Relaxed structures from a DFT study of an adlayer of NH3 on Al/Co-terminated CoAl(110)

They can include metastable forms and reference structures, such as a clean host or a free molecule. Learned potentials proposed many of the starting structures, and made any amorphous part.

A slab (Al32Co32H12N4), relaxed in rev-vdW-DF2 with the first 32 atoms held:
80
Lattice="9.8332 0 0 -3.2777 9.2708 0 0 0 22.5" pbc="T T F"
Al 0 0 6
Co 2.458 0 6
Al 4.917 0 6
Co 7.375 0 6
Co -0.819 2.318 6
Al 1.639 2.318 6
Co 4.097 2.318 6
Al 6.555 2.318 6
Al -1.639 4.635 6
Co 0.819 4.635 6
Al 3.278 4.635 6
Co 5.736 4.635 6
Co -2.458 6.953 6
Al 0 6.953 6
Co 2.458 6.953 6
Al 4.917 6.953 6
Co 0.819 1.159 8.007
Al 3.278 1.159 8.007
Co 5.736 1.159 8.007
Al 8.194 1.159 8.007
Al 0 3.477 8.007
Co 2.458 3.477 8.007
Al 4.917 3.477 8.007
Co 7.375 3.477 8.007
Co -0.819 5.794 8.007
Al 1.639 5.794 8.007
Co 4.097 5.794 8.007
Al 6.555 5.794 8.007
Al -1.639 8.112 8.007
Co 0.819 8.112 8.007
Al 3.278 8.112 8.007
Co 5.736 8.112 8.007
Co 7.374 0.007 9.972
Al 1.638 2.316 10.034
Co 4.08 2.328 9.983
Al 6.557 2.322 10.039
Co 8.997 2.322 9.991
Co 0.835 4.623 9.983
Co 5.737 4.637 10.01
Al 8.193 4.632 10.036
Co -2.452 6.955 9.972
Al 0.003 6.956 10.039
Co 2.46 6.954 10.01
Al 4.917 6.954 10.042
Co -0.81 9.256 9.991
Al 1.636 9.268 10.036
Al 6.554 9.269 10.001
Al 3.28 4.639 10.072
Co 0.799 1.129 11.939
Co 5.759 8.144 11.949
Al 3.273 1.144 12.008
Co 5.728 1.169 11.952
Al -0.012 3.467 12.008
Al 4.908 3.459 12.017
Co -0.808 5.79 11.952
Al 1.625 5.78 12.017
Al 6.588 5.829 12.021
Al 3.299 8.155 12.021
Al 8.197 1.139 12.075
Co 2.439 3.449 12.094
Co 7.358 3.486 12.098
Co 4.117 5.822 12.105
Al -1.659 8.108 12.075
Co 0.833 8.099 12.098
N 2.316 3.277 14.166
N 7.496 3.399 14.168
N 4.231 5.984 14.183
N 0.703 8.194 14.168
H 1.729 2.447 14.332
H 4.817 6.809 14.368
H 8.264 2.798 14.49
H 7.66 4.341 14.541
H 0.605 7.245 14.546
H 1.546 8.64 14.547
H -0.108 8.737 14.49
H 6.626 3.014 14.552
H 3.224 3.11 14.619
H 1.855 4.077 14.618
H 4.675 5.179 14.639
H 3.324 6.139 14.639

A slab (Al32Co32H15N5), relaxed in rev-vdW-DF2 with the first 32 atoms held:
84
Lattice="9.8332 0 0 -3.2777 9.2708 0 0 0 22.5" pbc="T T F"
Al 0 0 6
Co 2.458 0 6
Al 4.917 0 6
Co 7.375 0 6
Co -0.819 2.318 6
Al 1.639 2.318 6
Co 4.097 2.318 6
Al 6.555 2.318 6
Al -1.639 4.635 6
Co 0.819 4.635 6
Al 3.278 4.635 6
Co 5.736 4.635 6
Co -2.458 6.953 6
Al 0 6.953 6
Co 2.458 6.953 6
Al 4.917 6.953 6
Co 0.819 1.159 8.007
Al 3.278 1.159 8.007
Co 5.736 1.159 8.007
Al 8.194 1.159 8.007
Al 0 3.477 8.007
Co 2.458 3.477 8.007
Al 4.917 3.477 8.007
Co 7.375 3.477 8.007
Co -0.819 5.794 8.007
Al 1.639 5.794 8.007
Co 4.097 5.794 8.007
Al 6.555 5.794 8.007
Al -1.639 8.112 8.007
Co 0.819 8.112 8.007
Al 3.278 8.112 8.007
Co 5.736 8.112 8.007
Co 2.457 0.002 10.008
Al 4.911 -0.001 10.033
Co -0.817 2.317 10.009
Co 4.086 2.329 9.985
Al 6.56 2.319 10.032
Co 0.833 4.629 9.985
Al 3.274 4.631 10.026
Co 5.748 4.628 9.981
Al 8.195 4.63 10.033
Al 0 6.958 10.032
Co 2.447 6.962 9.98
Al 4.92 6.957 10.024
Co 7.361 6.959 9.982
Co 4.107 9.259 9.982
Al 0.001 0.001 10.065
Al 1.639 2.318 10.069
Co 4.097 5.795 11.934
Al 8.165 1.139 12.01
Al 3.301 1.18 12.019
Co 5.735 1.16 11.952
Al 0.013 3.505 12.021
Al 4.936 3.478 12.007
Co -0.819 5.793 11.953
Al 1.633 5.814 12.006
Al 6.56 5.779 12.008
Al -1.648 8.077 12.008
Al 3.261 8.111 12.008
Co 0.816 1.154 12.106
Co 2.483 3.51 12.093
Co 7.4 3.461 12.091
Co 0.796 8.13 12.09
Co 5.715 8.081 12.085
N 0.815 1.141 14.18
N 7.248 3.568 14.161
N 2.672 3.787 14.187
H 3.253 4.644 14.188
N 5.56 7.866 14.165
N 0.942 8.026 14.161
H 4.945 7.042 14.255
H 1.439 1.877 14.52
H 7.095 2.626 14.539
H 6.463 4.157 14.471
H 1.76 7.486 14.473
H 0.105 7.564 14.536
H 1.029 8.972 14.55
H 1.153 0.254 14.57
H -0.114 1.321 14.578
H 8.108 3.972 14.55
H 6.441 7.638 14.645
H 3.204 3.069 14.7
H 1.808 4.012 14.701
H 5.098 8.646 14.652

A slab (Al32Co32H15N5), relaxed in rev-vdW-DF2 with the first 32 atoms held:
84
Lattice="9.8332 0 0 -3.2777 9.2708 0 0 0 22.5" pbc="T T F"
Al 0 0 6
Co 2.458 0 6
Al 4.917 0 6
Co 7.375 0 6
Co -0.819 2.318 6
Al 1.639 2.318 6
Co 4.097 2.318 6
Al 6.555 2.318 6
Al -1.639 4.635 6
Co 0.819 4.635 6
Al 3.278 4.635 6
Co 5.736 4.635 6
Co -2.458 6.953 6
Al 0 6.953 6
Co 2.458 6.953 6
Al 4.917 6.953 6
Co 0.819 1.159 8.007
Al 3.278 1.159 8.007
Co 5.736 1.159 8.007
Al 8.194 1.159 8.007
Al 0 3.477 8.007
Co 2.458 3.477 8.007
Al 4.917 3.477 8.007
Co 7.375 3.477 8.007
Co -0.819 5.794 8.007
Al 1.639 5.794 8.007
Co 4.097 5.794 8.007
Al 6.555 5.794 8.007
Al -1.639 8.112 8.007
Co 0.819 8.112 8.007
Al 3.278 8.112 8.007
Co 5.736 8.112 8.007
Co 2.455 0.003 9.959
Al 4.92 0.004 10.032
Al 9.828 -0.001 10.033
Al 1.638 2.323 10.034
Co 4.095 2.316 10.004
Co 8.995 2.33 9.981
Co 0.821 4.639 10.004
Al 3.278 4.631 10.034
Co 5.754 4.622 9.979
Al -0.002 6.949 10.03
Co -2.456 6.956 10.003
Co 2.463 6.95 9.96
Al 4.922 6.954 10.034
Co 4.095 9.268 10.006
Al 6.552 2.311 10.067
Al -1.635 4.639 10.064
Co 0.819 8.11 11.94
Al 3.238 1.134 12.008
Co 0.804 1.168 11.955
Al 8.206 1.162 12.009
Al 0.007 3.462 12.005
Al 4.918 3.487 12.005
Al 1.675 5.824 12.017
Co 4.114 5.78 11.955
Al 6.542 5.793 12.002
Al 3.268 8.064 12.014
Al -1.621 8.154 12.012
Co 5.713 1.122 12.103
Co 2.46 3.481 12.092
Co 7.377 3.475 12.095
Co -0.798 5.819 12.094
Co 5.741 8.113 12.092
N 5.463 0.822 14.234
N 7.352 3.443 14.16
N 2.462 3.476 14.177
N -0.69 6.019 14.186
N 5.715 8.114 14.176
H 1.609 9.235 14.159
H -0.064 6.829 14.312
H 6.752 2.66 14.433
H 2.103 2.575 14.517
H 3.41 3.634 14.541
H 5.293 7.236 14.505
H 8.28 3.272 14.569
H 1.878 4.221 14.574
H 6.95 4.293 14.575
H 6.662 8.21 14.562
H 5.173 8.898 14.56
H -0.276 5.226 14.695
H -1.578 6.248 14.653
H 6.279 0.578 14.815
H 4.9 1.505 14.762

A slab (Al32Co32H15N5), relaxed in rev-vdW-DF2 with the first 32 atoms held:
84
Lattice="9.8332 0 0 -3.2777 9.2708 0 0 0 22.5" pbc="T T F"
Al 0 0 6
Co 2.458 0 6
Al 4.917 0 6
Co 7.375 0 6
Co -0.819 2.318 6
Al 1.639 2.318 6
Co 4.097 2.318 6
Al 6.555 2.318 6
Al -1.639 4.635 6
Co 0.819 4.635 6
Al 3.278 4.635 6
Co 5.736 4.635 6
Co -2.458 6.953 6
Al 0 6.953 6
Co 2.458 6.953 6
Al 4.917 6.953 6
Co 0.819 1.159 8.007
Al 3.278 1.159 8.007
Co 5.736 1.159 8.007
Al 8.194 1.159 8.007
Al 0 3.477 8.007
Co 2.458 3.477 8.007
Al 4.917 3.477 8.007
Co 7.375 3.477 8.007
Co -0.819 5.794 8.007
Al 1.639 5.794 8.007
Co 4.097 5.794 8.007
Al 6.555 5.794 8.007
Al -1.639 8.112 8.007
Co 0.819 8.112 8.007
Al 3.278 8.112 8.007
Co 5.736 8.112 8.007
Co 2.434 0.011 9.983
Al 4.914 0 10.037
Co -0.816 2.318 10.005
Co 4.1 2.319 10.001
Al -1.633 4.633 10.031
Co 0.839 4.635 9.988
Al 3.275 4.631 10.031
Co 5.754 4.623 9.97
Co 2.455 6.948 9.968
Al -0.002 6.958 10
Al 4.917 6.958 10.028
Co 7.362 6.965 9.982
Co 4.092 9.266 10.005
Al 1.639 2.322 10.065
Al 6.559 2.313 10.064
Al 6.551 9.269 10.07
Co -0.802 5.822 11.941
Co 4.107 5.783 11.937
Co 0.778 8.1 11.949
Al 3.266 1.144 11.99
Al 8.182 1.153 12.001
Al 0.024 3.518 12.003
Al 4.945 3.498 11.997
Al 6.564 5.788 11.977
Al -1.632 8.089 12.041
Al 3.233 8.067 12.017
Co 5.717 1.137 12.097
Co 0.801 1.169 12.104
Co 2.494 3.505 12.098
Co 7.419 3.484 12.093
Al 1.628 5.838 12.064
Co 5.69 8.096 12.099
N 5.6 0.977 14.181
N 0.893 1.09 14.17
N 7.415 3.735 14.165
N 2.592 3.812 14.19
H 3.303 4.56 14.243
H 5.077 6.87 14.216
N 5.65 7.731 14.188
H 8.088 4.494 14.347
H 4.974 0.177 14.354
H 1.679 0.513 14.504
H 0.031 0.688 14.549
H 6.502 4.04 14.534
H 6.497 0.771 14.641
H 5.197 1.8 14.649
H 0.994 2.025 14.573
H 1.734 4.19 14.62
H 6.563 7.504 14.608
H 7.718 2.909 14.696
H 2.929 3.029 14.767
H 5.176 8.417 14.793

A slab (Al32Co32H15N5), relaxed in rev-vdW-DF2 with the first 32 atoms held:
84
Lattice="9.8332 0 0 -3.2777 9.2708 0 0 0 22.5" pbc="T T F"
Al 0 0 6
Co 2.458 0 6
Al 4.917 0 6
Co 7.375 0 6
Co -0.819 2.318 6
Al 1.639 2.318 6
Co 4.097 2.318 6
Al 6.555 2.318 6
Al -1.639 4.635 6
Co 0.819 4.635 6
Al 3.278 4.635 6
Co 5.736 4.635 6
Co -2.458 6.953 6
Al 0 6.953 6
Co 2.458 6.953 6
Al 4.917 6.953 6
Co 0.819 1.159 8.007
Al 3.278 1.159 8.007
Co 5.736 1.159 8.007
Al 8.194 1.159 8.007
Al 0 3.477 8.007
Co 2.458 3.477 8.007
Al 4.917 3.477 8.007
Co 7.375 3.477 8.007
Co -0.819 5.794 8.007
Al 1.639 5.794 8.007
Co 4.097 5.794 8.007
Al 6.555 5.794 8.007
Al -1.639 8.112 8.007
Co 0.819 8.112 8.007
Al 3.278 8.112 8.007
Co 5.736 8.112 8.007
Co 2.44 0.014 9.98
Al 4.916 0.005 10.033
Co -0.801 2.306 9.98
Co 4.099 2.32 10.004
Al 6.557 2.312 10.034
Al -1.634 4.636 10.033
Co 0.821 4.638 10.005
Al 3.275 4.632 10.032
Co 5.739 4.633 9.959
Al -0.005 6.952 10.034
Co 2.454 6.955 9.96
Al 4.919 6.957 10.03
Co 7.373 6.95 10.003
Co 4.095 9.268 10.004
Al 1.643 2.324 10.067
Al 6.552 9.267 10.064
Co 4.098 5.796 11.94
Al 3.277 1.148 12.006
Al 8.188 1.173 12.005
Al -0.011 3.473 12.008
Al 4.957 3.501 12.01
Co 7.391 3.467 11.955
Al 1.648 5.842 12.013
Al 6.538 5.752 12.013
Al -1.625 8.113 12.003
Co 0.803 8.126 11.955
Al 3.242 8.081 12.014
Co 0.819 1.16 12.095
Co 5.735 1.154 12.092
Co 2.482 3.513 12.103
Co -0.824 5.794 12.092
Co 5.717 8.087 12.094
N 0.842 1.198 14.16
N 5.735 1.166 14.177
N 2.724 3.825 14.236
H 3.301 4.682 14.155
N -0.801 5.795 14.176
N 5.598 7.897 14.186
H 4.979 7.083 14.313
H 1.447 1.978 14.429
H 6.22 2.009 14.51
H -0.338 6.652 14.505
H 1.239 0.348 14.579
H 6.203 0.341 14.57
H 4.779 1.15 14.553
H -0.085 1.377 14.568
H -0.3 4.984 14.56
H -1.75 5.747 14.564
H 6.486 7.682 14.66
H 5.172 8.691 14.684
H 3.284 3.148 14.776
H 1.905 4.076 14.809

A slab (Al32Co32H18N6), relaxed in rev-vdW-DF2 with the first 32 atoms held:
88
Lattice="9.8332 0 0 -3.2777 9.2708 0 0 0 22.5" pbc="T T F"
Al 0 0 6
Co 2.458 0 6
Al 4.917 0 6
Co 7.375 0 6
Co -0.819 2.318 6
Al 1.639 2.318 6
Co 4.097 2.318 6
Al 6.555 2.318 6
Al -1.639 4.635 6
Co 0.819 4.635 6
Al 3.278 4.635 6
Co 5.736 4.635 6
Co -2.458 6.953 6
Al 0 6.953 6
Co 2.458 6.953 6
Al 4.917 6.953 6
Co 0.819 1.159 8.007
Al 3.278 1.159 8.007
Co 5.736 1.159 8.007
Al 8.194 1.159 8.007
Al 0 3.477 8.007
Co 2.458 3.477 8.007
Al 4.917 3.477 8.007
Co 7.375 3.477 8.007
Co -0.819 5.794 8.007
Al 1.639 5.794 8.007
Co 4.097 5.794 8.007
Al 6.555 5.794 8.007
Al -1.639 8.112 8.007
Co 0.819 8.112 8.007
Al 3.278 8.112 8.007
Co 5.736 8.112 8.007
Co -0.814 2.318 10
Co 4.102 2.318 10
Co 0.833 4.629 9.972
Al 3.278 4.628 10.021
Co 5.75 4.629 9.972
Al 8.194 4.628 10.021
Al 0 6.962 10.025
Co 2.445 6.96 9.976
Al 4.916 6.962 10.025
Co 7.361 6.96 9.976
Co -0.825 9.269 10.003
Co 4.091 9.269 10.003
Al 4.913 0 10.063
Al 9.829 0 10.063
Al 1.642 2.317 10.059
Al 6.559 2.317 10.059
Co -0.82 5.795 11.936
Co 4.096 5.795 11.936
Al 3.284 1.158 11.992
Al 8.2 1.158 11.992
Al 0.025 3.513 11.993
Al 4.941 3.513 11.993
Al 1.641 5.791 11.979
Al 6.557 5.791 11.979
Al -1.673 8.082 12.004
Al 3.244 8.082 12.004
Co 0.823 1.164 12.1
Co 5.739 1.164 12.1
Co 2.501 3.486 12.087
Co 7.418 3.486 12.087
Co 0.77 8.097 12.099
Co 5.687 8.097 12.099
N 0.823 1.168 14.178
N 5.74 1.169 14.178
N 2.526 3.786 14.172
N 7.443 3.785 14.172
H 0.063 6.894 14.187
H 4.98 6.894 14.187
N 0.689 7.72 14.207
N 5.605 7.72 14.207
H 3.188 4.571 14.274
H 8.104 4.572 14.273
H 0.258 0.381 14.506
H 5.177 0.379 14.506
H 1.764 1.054 14.581
H 6.68 1.058 14.581
H 0.419 2.022 14.583
H 5.332 2.021 14.583
H 1.625 4.096 14.568
H 6.542 4.094 14.568
H 1.573 7.415 14.643
H 6.49 7.416 14.643
H 2.88 3.009 14.747
H 7.799 3.009 14.746
H 0.24 8.412 14.825
H 5.157 8.412 14.825

A slab (Al32Co32H18N6), relaxed in rev-vdW-DF2 with the first 32 atoms held:
88
Lattice="9.8332 0 0 -3.2777 9.2708 0 0 0 22.5" pbc="T T F"
Al 0 0 6
Co 2.458 0 6
Al 4.917 0 6
Co 7.375 0 6
Co -0.819 2.318 6
Al 1.639 2.318 6
Co 4.097 2.318 6
Al 6.555 2.318 6
Al -1.639 4.635 6
Co 0.819 4.635 6
Al 3.278 4.635 6
Co 5.736 4.635 6
Co -2.458 6.953 6
Al 0 6.953 6
Co 2.458 6.953 6
Al 4.917 6.953 6
Co 0.819 1.159 8.007
Al 3.278 1.159 8.007
Co 5.736 1.159 8.007
Al 8.194 1.159 8.007
Al 0 3.477 8.007
Co 2.458 3.477 8.007
Al 4.917 3.477 8.007
Co 7.375 3.477 8.007
Co -0.819 5.794 8.007
Al 1.639 5.794 8.007
Co 4.097 5.794 8.007
Al 6.555 5.794 8.007
Al -1.639 8.112 8.007
Co 0.819 8.112 8.007
Al 3.278 8.112 8.007
Co 5.736 8.112 8.007
Co 2.458 0 9.997
Co 7.375 0 10.002
Co -0.815 2.325 10
Al 1.639 2.313 10.027
Co 4.118 2.303 9.97
Co 0.819 4.635 9.958
Al 3.282 4.637 10.027
Co 5.736 4.636 9.996
Al 8.19 4.634 10.027
Co 2.453 6.946 10
Al 0 6.958 10.027
Co 7.354 6.968 9.97
Al -0.002 0.007 10.06
Al 6.562 2.318 10.059
Al 4.91 6.953 10.059
Al 1.641 9.264 10.06
Co 2.479 3.462 11.941
Co -0.84 5.808 11.941
Al 3.297 1.169 11.983
Al 8.209 1.178 11.993
Al 0.032 3.523 12.008
Al 4.912 3.456 11.982
Al 1.607 5.747 12.008
Al 6.56 5.815 11.982
Al -1.659 8.102 11.983
Al 3.263 8.093 11.993
Co 5.762 1.141 12.098
Co 0.838 1.192 12.094
Co 7.398 3.503 12.092
Co 4.074 5.767 12.092
Co 0.801 8.078 12.094
Co 5.71 8.13 12.098
N 5.652 1.21 14.163
N 1.058 1.442 14.203
H 1.733 2.227 14.217
N 7.545 3.766 14.195
H 3.417 4.604 14.243
H 8.054 4.665 14.244
N 3.927 5.504 14.195
H -0.094 7.043 14.216
N 0.581 7.829 14.204
N 5.819 8.061 14.163
H 5.487 0.274 14.543
H 4.884 1.818 14.49
H 6.589 7.454 14.49
H 5.981 8.997 14.544
H 6.523 1.554 14.579
H 4.949 7.713 14.577
H 1.485 0.665 14.73
H 0.233 1.757 14.737
H 8.112 3.079 14.714
H 6.66 3.886 14.711
H 4.811 5.383 14.712
H 3.359 6.19 14.715
H 1.405 7.513 14.737
H 0.153 8.605 14.731

A slab (Al32Co32H18N6), relaxed in rev-vdW-DF2 with the first 32 atoms held:
88
Lattice="9.8332 0 0 -3.2777 9.2708 0 0 0 22.5" pbc="T T F"
Al 0 0 6
Co 2.458 0 6
Al 4.917 0 6
Co 7.375 0 6
Co -0.819 2.318 6
Al 1.639 2.318 6
Co 4.097 2.318 6
Al 6.555 2.318 6
Al -1.639 4.635 6
Co 0.819 4.635 6
Al 3.278 4.635 6
Co 5.736 4.635 6
Co -2.458 6.953 6
Al 0 6.953 6
Co 2.458 6.953 6
Al 4.917 6.953 6
Co 0.819 1.159 8.007
Al 3.278 1.159 8.007
Co 5.736 1.159 8.007
Al 8.194 1.159 8.007
Al 0 3.477 8.007
Co 2.458 3.477 8.007
Al 4.917 3.477 8.007
Co 7.375 3.477 8.007
Co -0.819 5.794 8.007
Al 1.639 5.794 8.007
Co 4.097 5.794 8.007
Al 6.555 5.794 8.007
Al -1.639 8.112 8.007
Co 0.819 8.112 8.007
Al 3.278 8.112 8.007
Co 5.736 8.112 8.007
Co 2.438 0.015 9.97
Al 4.917 0.005 10.027
Co -0.819 2.318 10.002
Co 4.097 2.318 9.996
Co 0.824 4.642 10
Al 3.278 4.631 10.027
Co 5.757 4.621 9.97
Co -2.458 6.953 9.996
Al -0.004 6.952 10.027
Co 2.458 6.953 9.958
Al 4.921 6.955 10.027
Co 4.092 9.264 10
Al 9.826 0 10.059
Al 1.637 2.325 10.06
Al 6.558 2.311 10.06
Al -1.632 4.636 10.059
Co 4.118 5.78 11.941
Co 0.799 8.126 11.941
Al 3.258 1.149 11.983
Al 8.18 1.14 11.993
Al 0.014 3.496 11.994
Al 4.936 3.487 11.983
Al 1.671 5.841 12.007
Al 6.551 5.774 11.983
Al -1.634 8.133 11.982
Al 3.246 8.065 12.008
Co 5.717 1.126 12.094
Co 0.793 1.177 12.098
Co 2.477 3.51 12.094
Co 7.401 3.458 12.098
Co -0.796 5.822 12.092
Co 5.713 8.085 12.092
H 4.824 0.098 14.222
N 5.5 0.881 14.202
N 0.903 1.108 14.163
N 7.293 3.53 14.164
N 2.697 3.761 14.204
H 3.37 4.548 14.216
N -0.645 6.09 14.196
H 5.058 6.923 14.245
H -0.134 6.989 14.238
N 5.567 7.823 14.195
H 1.668 0.496 14.49
H 1.074 2.044 14.542
H 6.511 4.122 14.49
H 0.031 0.77 14.579
H 7.155 2.593 14.551
H 8.156 3.9 14.572
H 6.327 0.567 14.733
H 5.078 1.662 14.726
H 3.126 2.986 14.732
H 1.872 4.076 14.738
H -0.077 5.405 14.718
H -1.528 6.215 14.715
H 6.452 7.704 14.711
H 5 8.51 14.714

A slab (Al32Co32H18N6), relaxed in rev-vdW-DF2 with the first 32 atoms held:
88
Lattice="9.8332 0 0 -3.2777 9.2708 0 0 0 22.5" pbc="T T F"
Al 0 0 6
Co 2.458 0 6
Al 4.917 0 6
Co 7.375 0 6
Co -0.819 2.318 6
Al 1.639 2.318 6
Co 4.097 2.318 6
Al 6.555 2.318 6
Al -1.639 4.635 6
Co 0.819 4.635 6
Al 3.278 4.635 6
Co 5.736 4.635 6
Co -2.458 6.953 6
Al 0 6.953 6
Co 2.458 6.953 6
Al 4.917 6.953 6
Co 0.819 1.159 8.007
Al 3.278 1.159 8.007
Co 5.736 1.159 8.007
Al 8.194 1.159 8.007
Al 0 3.477 8.007
Co 2.458 3.477 8.007
Al 4.917 3.477 8.007
Co 7.375 3.477 8.007
Co -0.819 5.794 8.007
Al 1.639 5.794 8.007
Co 4.097 5.794 8.007
Al 6.555 5.794 8.007
Al -1.639 8.112 8.007
Co 0.819 8.112 8.007
Al 3.278 8.112 8.007
Co 5.736 8.112 8.007
Co 7.37 0.003 9.996
Al 1.643 2.32 10.026
Co 4.096 2.318 9.998
Co 9.005 2.324 9.977
Co 0.814 4.639 9.996
Al 3.277 4.631 10.026
Co 5.755 4.622 9.973
Co -2.459 6.954 9.998
Co 2.449 6.96 9.977
Al 4.92 6.955 10.026
Co -0.801 9.258 9.973
Al 6.554 9.267 10.026
Al 4.92 0.001 10.061
Al 6.556 2.314 10.061
Al -1.636 4.636 10.061
Al 0 6.95 10.061
Al 3.242 1.144 11.98
Al 8.219 1.147 11.986
Co 0.812 1.164 11.954
Al 0.02 3.457 11.986
Al 4.919 3.516 11.98
Al 1.664 5.783 11.987
Co 4.09 5.799 11.954
Al 6.52 5.779 11.98
Al 3.297 8.092 11.987
Al -1.637 8.151 11.98
Co 5.747 1.151 12.107
Co 2.481 3.461 12.081
Co 7.375 3.477 12.095
Co -0.808 5.786 12.107
Co 0.819 8.113 12.094
Co 5.758 8.096 12.081
N 5.373 1.42 14.206
N 7.669 3.269 14.178
N 2.39 3.52 14.166
N -1.186 6.05 14.206
N 1.1 7.914 14.176
N 5.671 8.16 14.166
H 4.426 1.096 14.441
H 7.669 2.276 14.44
H 5.377 2.423 14.434
H -1.228 3.601 14.439
H 7.703 5.714 14.435
H 1.097 6.923 14.443
H -1.195 7.052 14.44
H 2.034 8.248 14.442
H 2.244 2.574 14.542
H 1.61 4.1 14.504
H 6.519 8.604 14.544
H 4.87 8.711 14.504
H 3.252 3.928 14.552
H 5.563 7.212 14.55
H 6.981 3.756 14.775
H 0.406 8.405 14.762
H 6.018 0.961 14.869
H -0.539 5.595 14.869

A slab (Al32Co32H21N7), relaxed in rev-vdW-DF2 with the first 32 atoms held:
92
Lattice="9.8332 0 0 -3.2777 9.2708 0 0 0 22.5" pbc="T T F"
Al 0 0 6
Co 2.458 0 6
Al 4.917 0 6
Co 7.375 0 6
Co -0.819 2.318 6
Al 1.639 2.318 6
Co 4.097 2.318 6
Al 6.555 2.318 6
Al -1.639 4.635 6
Co 0.819 4.635 6
Al 3.278 4.635 6
Co 5.736 4.635 6
Co -2.458 6.953 6
Al 0 6.953 6
Co 2.458 6.953 6
Al 4.917 6.953 6
Co 0.819 1.159 8.007
Al 3.278 1.159 8.007
Co 5.736 1.159 8.007
Al 8.194 1.159 8.007
Al 0 3.477 8.007
Co 2.458 3.477 8.007
Al 4.917 3.477 8.007
Co 7.375 3.477 8.007
Co -0.819 5.794 8.007
Al 1.639 5.794 8.007
Co 4.097 5.794 8.007
Al 6.555 5.794 8.007
Al -1.639 8.112 8.007
Co 0.819 8.112 8.007
Al 3.278 8.112 8.007
Co 5.736 8.112 8.007
Co 7.368 0 9.988
Co -0.815 2.314 9.993
Co 4.096 2.318 9.995
Co 0.817 4.642 9.988
Al 3.276 4.628 10.017
Co 5.754 4.623 9.965
Co -2.459 6.953 9.994
Co 2.448 6.961 9.97
Al 4.923 6.957 10.017
Co -0.817 9.269 9.991
Al 4.913 0 10.058
Al 9.831 -0.001 10.052
Al 1.639 2.32 10.053
Al 6.557 2.314 10.052
Al -1.634 4.635 10.052
Al -0.001 6.956 10.057
Co 4.091 5.799 11.935
Al 8.188 1.132 11.972
Al 3.257 1.162 11.971
Al 0.024 3.491 11.974
Al 4.937 3.513 11.966
Al 1.657 5.797 11.962
Al 6.528 5.764 11.968
Al -1.647 8.129 11.969
Al 3.283 8.094 11.963
Co 0.795 1.175 12.095
Co 5.743 1.152 12.099
Co 2.498 3.491 12.089
Co 7.391 3.465 12.083
Co -0.811 5.789 12.098
Co 0.798 8.128 12.114
Co 5.738 8.071 12.086
N 0.824 1.155 14.177
N 5.384 1.353 14.199
N 7.568 3.339 14.171
N 2.631 3.782 14.199
H 3.312 4.559 14.244
N -1.113 6.055 14.198
N 1.242 7.816 14.218
N 5.526 7.874 14.19
H 5.031 6.97 14.272
H 4.459 0.944 14.392
H 1.265 6.81 14.435
H -1.031 7.062 14.393
H 2.198 8.134 14.433
H 5.315 2.336 14.494
H 7.535 2.359 14.476
H 8.483 3.688 14.48
H 7.771 5.795 14.497
H 1.567 0.54 14.55
H -0.064 0.837 14.583
H 0.995 2.092 14.556
H 4.916 8.581 14.633
H 6.844 3.855 14.7
H 1.769 4.123 14.655
H 6.053 0.897 14.842
H 3.002 3.015 14.781
H -0.459 5.572 14.838
H 6.384 7.811 14.758
H 0.612 8.261 14.907

A slab (Al32Co32H21N7), relaxed in rev-vdW-DF2 with the first 32 atoms held:
92
Lattice="9.8332 0 0 -3.2777 9.2708 0 0 0 22.5" pbc="T T F"
Al 0 0 6
Co 2.458 0 6
Al 4.917 0 6
Co 7.375 0 6
Co -0.819 2.318 6
Al 1.639 2.318 6
Co 4.097 2.318 6
Al 6.555 2.318 6
Al -1.639 4.635 6
Co 0.819 4.635 6
Al 3.278 4.635 6
Co 5.736 4.635 6
Co -2.458 6.953 6
Al 0 6.953 6
Co 2.458 6.953 6
Al 4.917 6.953 6
Co 0.819 1.159 8.007
Al 3.278 1.159 8.007
Co 5.736 1.159 8.007
Al 8.194 1.159 8.007
Al 0 3.477 8.007
Co 2.458 3.477 8.007
Al 4.917 3.477 8.007
Co 7.375 3.477 8.007
Co -0.819 5.794 8.007
Al 1.639 5.794 8.007
Co 4.097 5.794 8.007
Al 6.555 5.794 8.007
Al -1.639 8.112 8.007
Co 0.819 8.112 8.007
Al 3.278 8.112 8.007
Co 5.736 8.112 8.007
Co 7.368 0 9.988
Co -0.815 2.314 9.993
Co 4.096 2.318 9.994
Co 0.817 4.642 9.988
Al 3.277 4.628 10.017
Co 5.754 4.623 9.964
Co -2.459 6.954 9.994
Co 2.448 6.96 9.97
Al 4.923 6.957 10.017
Co -0.817 9.269 9.991
Al 4.913 0 10.058
Al 9.831 -0.001 10.053
Al 1.639 2.32 10.053
Al 6.557 2.314 10.052
Al -1.634 4.635 10.052
Al -0.001 6.956 10.058
Co 4.09 5.799 11.935
Al 8.188 1.132 11.973
Al 3.258 1.161 11.97
Al 0.024 3.491 11.973
Al 4.936 3.513 11.967
Al 1.657 5.796 11.963
Al 6.528 5.763 11.967
Al -1.648 8.13 11.97
Al 3.282 8.094 11.963
Co 0.795 1.176 12.095
Co 5.743 1.152 12.098
Co 2.498 3.489 12.087
Co 7.391 3.465 12.083
Co -0.811 5.79 12.098
Co 0.798 8.127 12.114
Co 5.737 8.07 12.087
N 0.823 1.157 14.177
N 5.389 1.351 14.199
N 7.569 3.34 14.171
N 2.622 3.766 14.194
N -1.117 6.059 14.199
N 1.241 7.814 14.218
N 5.515 7.858 14.194
H 3.309 4.536 14.26
H 5.017 6.954 14.257
H 4.465 0.94 14.393
H 1.261 6.807 14.434
H -1.038 7.067 14.392
H 2.197 8.13 14.434
H 5.319 2.333 14.496
H 7.542 2.361 14.479
H 8.483 3.694 14.478
H 7.767 5.798 14.496
H 1.613 0.603 14.551
H -0.036 0.755 14.569
H 0.906 2.101 14.571
H 1.757 4.108 14.643
H 4.904 8.559 14.644
H 6.844 3.853 14.7
H 6.061 0.895 14.839
H 2.977 2.986 14.768
H -0.463 5.578 14.84
H 6.368 7.782 14.77
H 0.611 8.259 14.907
